Relaxed crystal structures

CaLaFeO4 (P4/nmm), relaxed in r2SCAN+U:
{"group": "P4/nmm", "origin": 2, "cell": {"a": 3.814, "c": 12.618}, "sites": [["Ca", "2c", 0.25, 0.25, 0.1004], ["La", "2c", 0.25, 0.25, 0.3862], ["Fe", "2c", 0.25, 0.25, 0.7727], ["O", "2c", 0.25, 0.25, 0.9245], ["O", "4f", 0.75, 0.25, 0.2503], ["O", "2c", 0.25, 0.25, 0.5726]]}

SrYFeO4 (P4/nmm), relaxed in r2SCAN+U:
{"group": "P4/nmm", "origin": 2, "cell": {"a": 3.818, "c": 12.382}, "sites": [["Sr", "2c", 0.25, 0.25, 0.1074], ["Y", "2c", 0.25, 0.25, 0.3926], ["Fe", "2c", 0.25, 0.25, 0.7483], ["O", "2c", 0.25, 0.25, 0.9091], ["O", "4f", 0.75, 0.25, 0.2732], ["O", "2c", 0.25, 0.25, 0.5658]]}

NaLaFeO4 (P4/nmm), relaxed in r2SCAN+U:
{"group": "P4/nmm", "origin": 2, "cell": {"a": 3.794, "c": 12.518}, "sites": [["Na", "2c", 0.25, 0.25, 0.0913], ["La", "2c", 0.25, 0.25, 0.3848], ["Fe", "2c", 0.25, 0.25, 0.7701], ["O", "2c", 0.25, 0.25, 0.9087], ["O", "4f", 0.75, 0.25, 0.2554], ["O", "2c", 0.25, 0.25, 0.5779]]}

CaLuFeO4 (P4/nmm), relaxed in r2SCAN+U:
{"group": "P4/nmm", "origin": 2, "cell": {"a": 3.757, "c": 11.975}, "sites": [["Ca", "2c", 0.25, 0.25, 0.1035], ["Lu", "2c", 0.25, 0.25, 0.3907], ["Fe", "2c", 0.25, 0.25, 0.7541], ["O", "2c", 0.25, 0.25, 0.918], ["O", "4f", 0.75, 0.25, 0.2697], ["O", "2c", 0.25, 0.25, 0.5657]]}

Ca2FeO3Br (P4/nmm), relaxed in r2SCAN+U:
{"group": "P4/nmm", "origin": 2, "cell": {"a": 3.838, "c": 15.06}, "sites": [["Ca", "2c", 0.25, 0.25, 0.0853], ["Ca", "2c", 0.25, 0.25, 0.3072], ["Fe", "2c", 0.25, 0.25, 0.8122], ["O", "2c", 0.25, 0.25, 0.9379], ["O", "4f", 0.75, 0.25, 0.2099], ["Br", "2c", 0.25, 0.25, 0.6]]}
